Relaxed structures from a DFT study of Ge on Ga's site at the threading edge (a-type) dislocation in GaN (P63mc)

They can include metastable forms and reference structures, such as a clean host or a free molecule. Learned potentials proposed many of the starting structures, and made any amorphous part.

The defect in the dipole's cell (Ga339GeN340, charge +1), relaxed in r2SCAN:
680
Lattice="27.1054 0 -0.0001 1.511 27.6512 -0.0001 0 0 10.3674" pbc="T T T"
Ga 2.554 1.936 -0.001
Ga 9.428 1.947 -0.001
Ga 4.121 4.735 -0.001
Ga 7.867 4.753 0
Ga 14.911 9.945 -0.001
Ga 24.165 9.851 -0.001
Ga 27.194 10.045 -0.001
Ga 11.896 10.131 0.001
Ga 19.519 12.544 -0.001
Ga 22.579 12.566 -0.001
Ga 16.498 12.694 -0.001
Ga 13.503 12.897 0.001
Ga 1.442 13.057 -0.001
Ga 10.528 13.123 0.003
Ga 4.451 13.265 0.001
Ga 7.514 13.283 0.003
Ga 15.082 15.665 0.001
Ga 26.977 15.768 0.001
Ga 12.084 15.862 0.005
Ga 2.892 15.972 0.005
Ga 9.047 16.011 0.006
Ga 5.969 16.052 0.005
Ga 16.737 18.418 0.004
Ga 25.324 18.478 0.004
Ga 13.706 18.606 0.006
Ga 1.265 18.684 0.006
Ga 10.63 18.745 0.006
Ga 4.371 18.794 0.005
Ga 18.853 21.112 0.002
Ga 23.206 21.134 0
Ga 15.58 21.288 0
Ga 26.495 21.334 0
Ga 2.648 21.492 0.001
Ga 12.345 21.451 0.001
Ga 21.031 23.7 0.006
Ga 17.529 23.897 0.005
Ga 24.542 23.916 0.005
Ga 14.149 24.079 0.002
Ga 27.942 24.103 0.002
Ga 4.191 24.244 0
Ga 10.814 24.229 0
Ga 7.506 24.291 0
Ga 15.943 26.663 0.002
Ga 26.137 26.667 0.002
Ga 2.44 26.843 0.001
Ga 12.556 26.839 0.001
Ga 5.833 26.996 0
Ga 9.177 26.995 0
N 17.976 9.817 1.944
N 21.078 9.78 1.942
N 24.171 9.859 1.942
N 14.905 9.957 1.946
N 11.877 10.149 1.946
N 27.212 10.055 1.942
N 3.036 10.38 1.924
N 8.943 10.422 1.926
N 5.989 10.653 1.901
N 19.526 12.562 1.934
N 22.574 12.583 1.934
N 16.502 12.707 1.94
N 25.583 12.777 1.938
N 13.507 12.919 1.945
N 1.438 13.07 1.937
N 10.53 13.143 1.942
N 4.441 13.3 1.932
N 7.527 13.32 1.934
N 21.037 15.295 1.918
N 18.046 15.431 1.931
N 24.023 15.474 1.93
N 15.081 15.688 1.945
N 26.976 15.786 1.941
N 12.084 15.884 1.947
N 2.889 15.993 1.943
N 9.05 16.046 1.947
N 5.978 16.084 1.946
N 19.572 18.111 1.909
N 22.487 18.128 1.908
N 16.691 18.443 1.941
N 25.365 18.5 1.939
N 13.682 18.625 1.948
N 1.287 18.699 1.947
N 18.586 21.155 1.93
N 23.467 21.176 1.929
N 19.521 1.531 1.962
N 16.191 1.587 1.964
N 22.859 1.573 1.963
N 12.815 1.743 1.964
N 26.253 1.723 1.963
N 2.561 1.907 1.967
N 9.421 1.923 1.967
N 5.995 2.084 1.974
N 17.881 4.278 1.957
N 21.165 4.264 1.957
N 24.474 4.333 1.958
N 14.584 4.371 1.959
N 0.732 4.494 1.962
N 11.241 4.535 1.963
N 4.169 4.706 1.971
N 7.817 4.726 1.972
N 19.524 7.009 1.951
N 22.734 7.03 1.951
N 16.322 7.075 1.952
N 25.956 7.144 1.952
N 13.119 7.214 1.954
N 2.094 7.361 1.951
N 9.892 7.415 1.953
N 5.212 7.798 1.951
N 6.781 7.808 1.952
N 4.385 18.803 1.951
N 10.62 18.76 1.951
N 7.508 18.882 1.974
N 15.486 21.301 1.951
N 26.584 21.343 1.95
N 12.3 21.448 1.956
N 2.693 21.484 1.956
N 5.956 21.521 1.98
N 9.057 21.508 1.98
N 21.03 23.638 1.982
N 17.511 23.885 1.97
N 24.559 23.899 1.969
N 14.132 24.059 1.964
N 27.96 24.078 1.963
N 4.209 24.208 1.964
N 10.797 24.196 1.964
N 7.507 24.267 1.964
N 19.35 26.46 1.97
N 22.715 26.46 1.97
N 15.938 26.635 1.966
N 26.143 26.634 1.966
N 2.447 26.807 1.965
N 12.549 26.808 1.965
N 5.832 26.963 1.968
N 9.179 26.964 1.968
Ga 19.915 19.936 2.494
Ga 22.142 19.952 2.493
Ga 17.85 0.674 2.59
Ga 21.192 0.673 2.59
Ga 14.472 0.827 2.592
Ga 24.585 0.824 2.592
Ga 0.889 0.999 2.593
Ga 11.084 1.003 2.593
Ga 4.307 1.174 2.591
Ga 7.681 1.176 2.591
Ga 16.217 3.438 2.59
Ga 19.52 3.381 2.589
Ga 22.831 3.423 2.589
Ga 12.881 3.588 2.591
Ga 26.186 3.564 2.59
Ga 2.483 3.752 2.595
Ga 9.499 3.77 2.595
Ga 5.995 3.968 2.596
Ga 17.908 6.123 2.59
Ga 21.135 6.107 2.589
Ga 14.685 6.217 2.59
Ga 24.374 6.176 2.589
Ga 0.529 6.332 2.589
Ga 11.449 6.378 2.59
Ga 3.818 6.532 2.591
Ga 8.175 6.554 2.593
Ga 19.52 8.848 2.591
Ga 16.402 8.916 2.593
Ga 22.65 8.868 2.591
Ga 25.757 8.98 2.593
Ga 13.324 9.058 2.595
Ga 1.7 9.187 2.595
Ga 10.292 9.247 2.597
Ga 4.611 9.553 2.59
Ga 7.378 9.57 2.59
Ga 17.979 11.648 2.592
Ga 21.057 11.608 2.59
Ga 24.131 11.69 2.591
Ga 14.946 11.799 2.593
Ga 27.151 11.896 2.591
Ga 11.946 11.998 2.594
Ga 3.008 12.198 2.592
Ga 8.973 12.239 2.595
Ga 5.988 12.405 2.594
Ga 19.512 14.377 2.588
Ga 22.574 14.398 2.588
Ga 16.5 14.539 2.591
Ga 25.581 14.606 2.589
Ga 13.526 14.764 2.593
Ga 1.436 14.897 2.593
Ga 10.53 14.969 2.597
Ga 4.447 15.099 2.598
Ga 7.507 15.116 2.602
Ga 21.036 17.09 2.573
Ga 18.058 17.248 2.586
Ga 24.012 17.289 2.586
Ga 15.133 17.532 2.593
Ga 26.934 17.619 2.593
Ga 12.123 17.714 2.597
Ga 2.853 17.809 2.599
Ga 5.933 17.885 2.609
Ga 9.07 17.85 2.61
Ga 16.983 20.263 2.588
Ga 25.08 20.313 2.588
Ga 13.86 20.454 2.59
Ga 28.22 20.519 2.591
Ga 4.292 20.614 2.605
Ge 7.504 20.649 2.597
Ga 10.707 20.573 2.605
Ga 19.16 22.913 2.593
Ga 22.904 22.931 2.593
Ga 15.765 23.121 2.587
Ga 26.314 23.157 2.588
Ga 2.558 23.313 2.594
Ga 12.437 23.281 2.594
Ga 5.871 23.406 2.603
Ga 9.138 23.394 2.603
Ga 21.031 25.545 2.589
Ga 17.6 25.72 2.591
Ga 24.471 25.732 2.592
Ga 14.207 25.897 2.593
Ga 27.884 25.912 2.593
Ga 4.168 26.063 2.592
Ga 7.506 26.122 2.594
Ga 10.836 26.053 2.592
N 17.912 6.127 4.543
N 21.128 6.113 4.542
N 14.709 6.216 4.543
N 24.35 6.181 4.541
N 0.449 6.323 4.539
N 11.533 6.364 4.54
N 3.563 6.49 4.52
N 8.437 6.51 4.521
N 19.516 8.843 4.536
N 16.403 8.906 4.536
N 22.644 8.863 4.535
N 13.341 9.043 4.536
N 25.742 8.969 4.533
N 1.663 9.168 4.53
N 10.333 9.224 4.533
N 4.539 9.54 4.502
N 7.453 9.557 4.503
N 17.968 11.632 4.531
N 21.057 11.595 4.529
N 24.141 11.674 4.529
N 14.938 11.784 4.535
N 27.159 11.882 4.532
N 11.942 11.98 4.537
N 3.005 12.195 4.524
N 8.979 12.237 4.527
N 5.989 12.374 4.514
N 19.499 14.35 4.52
N 22.589 14.371 4.519
N 16.492 14.528 4.53
N 25.591 14.598 4.528
N 13.516 14.748 4.538
N 1.445 14.89 4.532
N 10.522 14.961 4.537
N 4.454 15.086 4.531
N 7.5 15.107 4.536
N 21.038 17.014 4.49
N 18.083 17.246 4.515
N 23.992 17.289 4.514
N 15.147 17.519 4.538
N 26.922 17.612 4.536
N 12.118 17.71 4.544
N 2.858 17.808 4.541
N 5.948 17.888 4.545
N 9.05 17.851 4.545
N 20.246 19.858 4.542
N 21.815 19.869 4.542
N 17.132 20.252 4.545
N 24.936 20.305 4.544
N 13.902 20.452 4.55
N 28.18 20.521 4.549
N 7.503 20.653 4.487
N 17.846 0.697 4.557
N 21.196 0.698 4.557
N 14.47 0.85 4.555
N 24.586 0.851 4.555
N 0.888 1.027 4.557
N 11.084 1.025 4.557
N 4.313 1.202 4.562
N 7.675 1.202 4.562
N 19.519 3.396 4.55
N 22.829 3.441 4.55
N 16.217 3.454 4.551
N 12.888 3.602 4.552
N 26.178 3.583 4.551
N 2.471 3.764 4.559
N 9.512 3.779 4.56
N 5.996 4.025 4.572
N 4.295 20.632 4.552
N 10.701 20.588 4.552
N 19.207 22.939 4.565
N 22.859 22.959 4.564
N 15.782 23.129 4.557
N 26.298 23.17 4.557
N 2.557 23.329 4.557
N 12.437 23.292 4.558
N 5.865 23.399 4.556
N 9.142 23.384 4.556
N 21.031 25.578 4.566
N 17.603 25.74 4.559
N 24.468 25.755 4.559
N 14.206 25.917 4.557
N 27.884 25.938 4.557
N 4.171 26.087 4.557
N 7.505 26.131 4.558
N 10.832 26.073 4.558
Ga 4.884 7.715 5.086
Ga 7.111 7.73 5.087
Ga 16.189 1.614 5.181
Ga 19.52 1.555 5.181
Ga 22.859 1.604 5.181
Ga 12.821 1.77 5.182
Ga 26.246 1.754 5.182
Ga 2.554 1.936 5.183
Ga 9.428 1.948 5.183
Ga 5.995 2.123 5.18
Ga 17.882 4.293 5.179
Ga 21.162 4.281 5.179
Ga 14.592 4.386 5.178
Ga 24.465 4.354 5.178
Ga 0.71 4.51 5.176
Ga 11.263 4.546 5.176
Ga 4.121 4.735 5.183
Ga 7.867 4.753 5.184
Ga 19.522 7.014 5.179
Ga 22.72 7.035 5.178
Ga 16.334 7.076 5.179
Ga 25.91 7.146 5.177
Ga 13.167 7.211 5.177
Ga 1.946 7.352 5.178
Ga 10.043 7.401 5.179
Ga 17.974 9.807 5.182
Ga 21.074 9.773 5.182
Ga 14.911 9.945 5.183
Ga 24.165 9.851 5.183
Ga 27.194 10.045 5.183
Ga 11.896 10.131 5.184
Ga 3.012 10.375 5.179
Ga 8.969 10.415 5.18
Ga 5.99 10.574 5.168
Ga 19.519 12.544 5.183
Ga 22.579 12.566 5.183
Ga 16.498 12.694 5.183
Ga 25.587 12.765 5.182
Ga 13.503 12.896 5.184
Ga 1.442 13.057 5.183
Ga 10.528 13.123 5.187
Ga 4.45 13.264 5.185
Ga 7.514 13.283 5.187
Ga 21.038 15.257 5.181
Ga 18.054 15.423 5.182
Ga 24.018 15.466 5.182
Ga 15.082 15.665 5.185
Ga 26.977 15.767 5.184
Ga 12.084 15.862 5.19
Ga 2.891 15.971 5.19
Ga 5.967 16.048 5.195
Ga 9.049 16.007 5.196
Ga 19.649 18.094 5.179
Ga 22.415 18.111 5.18
Ga 16.737 18.418 5.188
Ga 25.324 18.478 5.188
Ga 13.707 18.606 5.191
Ga 1.265 18.684 5.191
Ga 10.632 18.743 5.2
Ga 4.369 18.792 5.2
Ga 7.507 18.793 5.194
Ga 18.853 21.112 5.185
Ga 23.206 21.134 5.184
Ga 15.581 21.288 5.185
Ga 26.494 21.334 5.184
Ga 2.643 21.492 5.191
Ga 12.349 21.45 5.191
Ga 5.87 21.569 5.189
Ga 9.139 21.553 5.189
Ga 21.031 23.7 5.189
Ga 17.53 23.897 5.189
Ga 24.541 23.916 5.189
Ga 14.15 24.079 5.187
Ga 27.941 24.103 5.187
Ga 4.189 24.249 5.19
Ga 10.816 24.232 5.19
Ga 7.506 24.293 5.195
Ga 19.346 26.494 5.182
Ga 22.718 26.496 5.182
Ga 15.943 26.663 5.186
Ga 26.137 26.667 5.186
Ga 2.439 26.844 5.185
Ga 12.557 26.84 5.185
Ga 5.833 26.997 5.185
Ga 9.178 26.996 5.185
N 19.521 1.531 7.146
N 16.191 1.587 7.147
N 22.858 1.573 7.147
N 12.816 1.745 7.148
N 26.252 1.724 7.147
N 17.881 4.278 7.141
N 21.165 4.264 7.141
N 24.474 4.334 7.142
N 14.585 4.371 7.143
N 0.732 4.494 7.145
N 11.241 4.535 7.147
N 19.524 7.009 7.134
N 22.734 7.03 7.134
N 16.322 7.075 7.136
N 25.956 7.144 7.136
N 13.12 7.214 7.138
N 2.094 7.361 7.135
N 9.892 7.414 7.136
N 5.212 7.797 7.134
N 6.78 7.808 7.135
N 17.977 9.817 7.127
N 21.078 9.78 7.126
N 24.171 9.859 7.126
N 14.905 9.957 7.13
N 11.877 10.148 7.129
N 27.212 10.055 7.125
N 3.036 10.378 7.107
N 8.943 10.421 7.109
N 5.989 10.652 7.085
N 19.526 12.562 7.118
N 22.573 12.583 7.117
N 16.502 12.707 7.124
N 25.582 12.777 7.121
N 13.508 12.919 7.129
N 1.437 13.069 7.121
N 10.532 13.14 7.125
N 4.439 13.297 7.116
N 7.527 13.318 7.118
N 21.037 15.295 7.101
N 18.046 15.431 7.115
N 24.023 15.474 7.113
N 15.082 15.688 7.128
N 26.975 15.785 7.125
N 12.086 15.883 7.131
N 2.887 15.993 7.127
N 9.057 16.037 7.133
N 5.971 16.074 7.132
N 19.572 18.111 7.092
N 22.487 18.128 7.092
N 16.692 18.442 7.125
N 25.365 18.499 7.123
N 13.683 18.624 7.132
N 1.286 18.697 7.13
N 4.384 18.803 7.14
N 7.51 18.828 7.129
N 10.622 18.76 7.141
N 18.587 21.155 7.114
N 23.466 21.176 7.113
N 15.49 21.301 7.135
N 26.581 21.342 7.134
N 12.313 21.448 7.142
N 2.681 21.483 7.142
N 5.904 21.549 7.133
N 9.109 21.535 7.133
N 14.135 24.061 7.147
N 27.957 24.08 7.147
N 4.201 24.22 7.15
N 10.806 24.208 7.15
N 15.939 26.636 7.15
N 26.142 26.635 7.149
N 2.445 26.811 7.149
N 12.552 26.812 7.149
N 2.561 1.908 7.15
N 9.421 1.924 7.151
N 5.995 2.086 7.158
N 4.169 4.707 7.155
N 7.817 4.726 7.156
N 21.031 23.639 7.165
N 17.512 23.885 7.154
N 24.558 23.9 7.153
N 7.507 24.267 7.153
N 19.35 26.461 7.153
N 22.714 26.46 7.153
N 5.831 26.966 7.152
N 9.179 26.966 7.152
Ga 19.915 19.935 7.678
Ga 22.141 19.951 7.676
Ga 17.85 0.675 7.774
Ga 21.192 0.673 7.774
Ga 14.472 0.828 7.775
Ga 24.585 0.825 7.775
Ga 0.887 1.002 7.777
Ga 11.085 1.005 7.777
Ga 4.307 1.175 7.775
Ga 7.681 1.176 7.775
Ga 16.217 3.439 7.773
Ga 19.52 3.381 7.773
Ga 22.83 3.423 7.773
Ga 12.881 3.589 7.774
Ga 26.185 3.565 7.774
Ga 2.482 3.752 7.779
Ga 9.499 3.77 7.779
Ga 5.995 3.969 7.78
Ga 17.908 6.123 7.773
Ga 21.135 6.107 7.773
Ga 14.686 6.217 7.774
Ga 24.374 6.176 7.773
Ga 0.529 6.332 7.773
Ga 11.449 6.378 7.773
Ga 3.818 6.532 7.774
Ga 8.175 6.554 7.776
Ga 19.52 8.848 7.775
Ga 16.402 8.916 7.777
Ga 22.65 8.868 7.775
Ga 25.757 8.98 7.777
Ga 13.324 9.057 7.778
Ga 1.7 9.187 7.779
Ga 10.292 9.246 7.78
Ga 4.61 9.553 7.773
Ga 7.378 9.569 7.773
Ga 17.98 11.648 7.776
Ga 21.057 11.608 7.774
Ga 24.131 11.69 7.775
Ga 14.946 11.799 7.777
Ga 27.151 11.895 7.775
Ga 11.947 11.997 7.777
Ga 3.006 12.197 7.776
Ga 8.974 12.239 7.778
Ga 5.987 12.405 7.778
Ga 19.512 14.377 7.772
Ga 22.574 14.398 7.772
Ga 16.501 14.538 7.774
Ga 25.581 14.606 7.773
Ga 13.527 14.764 7.777
Ga 1.435 14.897 7.777
Ga 10.532 14.967 7.781
Ga 4.444 15.096 7.782
Ga 7.507 15.116 7.783
Ga 21.036 17.09 7.757
Ga 18.059 17.248 7.77
Ga 24.012 17.289 7.769
Ga 15.134 17.531 7.777
Ga 26.934 17.618 7.777
Ga 12.121 17.715 7.781
Ga 2.855 17.81 7.782
Ga 5.949 17.889 7.782
Ga 9.055 17.854 7.783
Ga 16.985 20.263 7.772
Ga 25.079 20.313 7.772
Ga 13.863 20.453 7.774
Ga 28.217 20.518 7.775
Ga 4.303 20.629 7.778
Ga 10.696 20.588 7.777
Ga 7.504 20.652 7.772
Ga 19.161 22.913 7.777
Ga 22.904 22.931 7.776
Ga 15.766 23.121 7.771
Ga 26.313 23.157 7.771
Ga 2.557 23.314 7.776
Ga 12.438 23.282 7.775
Ga 5.863 23.389 7.776
Ga 9.145 23.377 7.776
Ga 21.031 25.546 7.772
Ga 17.6 25.72 7.775
Ga 24.471 25.732 7.775
Ga 14.208 25.898 7.776
Ga 27.883 25.914 7.776
Ga 4.166 26.066 7.777
Ga 7.506 26.119 7.777
Ga 10.838 26.056 7.777
N 17.846 0.697 9.741
N 21.196 0.697 9.741
N 14.47 0.85 9.739
N 24.586 0.851 9.739
N 0.888 1.026 9.741
N 11.084 1.025 9.742
N 4.313 1.202 9.746
N 7.675 1.201 9.746
N 19.519 3.396 9.734
N 22.829 3.441 9.734
N 16.217 3.454 9.735
N 12.888 3.601 9.736
N 26.178 3.583 9.735
N 2.471 3.764 9.743
N 9.512 3.779 9.744
N 17.912 6.127 9.727
N 21.128 6.113 9.726
N 14.709 6.216 9.726
N 24.35 6.181 9.725
N 0.449 6.323 9.723
N 11.533 6.364 9.724
N 3.562 6.49 9.704
N 8.437 6.51 9.705
N 19.516 8.843 9.719
N 16.403 8.906 9.72
N 22.644 8.863 9.719
N 13.341 9.043 9.72
N 25.742 8.969 9.717
N 1.663 9.168 9.714
N 10.333 9.224 9.717
N 4.539 9.54 9.685
N 7.453 9.557 9.686
N 17.968 11.632 9.714
N 21.057 11.595 9.713
N 24.141 11.674 9.713
N 14.938 11.784 9.719
N 27.159 11.882 9.715
N 11.942 11.98 9.721
N 3.005 12.195 9.708
N 8.979 12.237 9.711
N 5.989 12.374 9.698
N 19.499 14.35 9.703
N 22.589 14.371 9.703
N 16.492 14.528 9.713
N 25.591 14.598 9.712
N 13.516 14.749 9.722
N 1.445 14.891 9.716
N 10.521 14.962 9.723
N 4.454 15.086 9.717
N 7.5 15.106 9.718
N 21.038 17.014 9.674
N 18.083 17.246 9.699
N 23.992 17.289 9.698
N 15.147 17.519 9.722
N 26.922 17.612 9.72
N 12.118 17.71 9.728
N 2.858 17.808 9.725
N 5.953 17.89 9.732
N 9.045 17.853 9.734
N 20.245 19.858 9.727
N 21.815 19.869 9.726
N 17.131 20.252 9.73
N 24.936 20.305 9.728
N 13.901 20.452 9.735
N 28.181 20.522 9.734
N 4.3 20.637 9.74
N 10.696 20.592 9.741
N 7.503 20.655 9.73
N 19.207 22.939 9.749
N 22.859 22.959 9.748
N 15.782 23.129 9.741
N 26.298 23.17 9.74
N 2.556 23.329 9.74
N 12.438 23.292 9.741
N 5.864 23.393 9.744
N 9.143 23.379 9.745
N 21.031 25.578 9.749
N 17.603 25.74 9.743
N 24.468 25.755 9.743
N 14.206 25.917 9.741
N 27.884 25.938 9.741
N 4.172 26.086 9.743
N 7.505 26.13 9.742
N 10.831 26.072 9.743
N 5.996 4.025 9.756
Ga 4.884 7.715 10.269
Ga 7.111 7.73 10.271
Ga 16.189 1.614 10.365
Ga 19.52 1.555 10.364
Ga 22.859 1.604 10.365
Ga 12.821 1.769 10.366
Ga 26.247 1.754 10.366
Ga 5.995 2.123 10.364
Ga 17.882 4.293 10.363
Ga 21.162 4.281 10.363
Ga 14.592 4.386 10.362
Ga 24.465 4.354 10.362
Ga 0.71 4.509 10.36
Ga 11.264 4.546 10.36
Ga 19.522 7.014 10.363
Ga 22.72 7.035 10.362
Ga 16.334 7.076 10.363
Ga 25.91 7.146 10.361
Ga 13.167 7.211 10.361
Ga 1.946 7.352 10.362
Ga 10.043 7.401 10.363
Ga 17.974 9.807 10.366
Ga 21.074 9.773 10.366
Ga 3.012 10.375 10.363
Ga 8.969 10.415 10.364
Ga 5.99 10.574 10.352
Ga 25.587 12.765 10.366
Ga 21.038 15.257 10.365
Ga 18.054 15.423 10.366
Ga 24.018 15.466 10.366
Ga 19.649 18.094 10.363
Ga 22.415 18.111 10.364
Ga 7.507 18.819 10.356
Ga 9.116 21.541 10.352
Ga 5.894 21.557 10.352
Ga 19.346 26.494 10.366
Ga 22.718 26.496 10.366
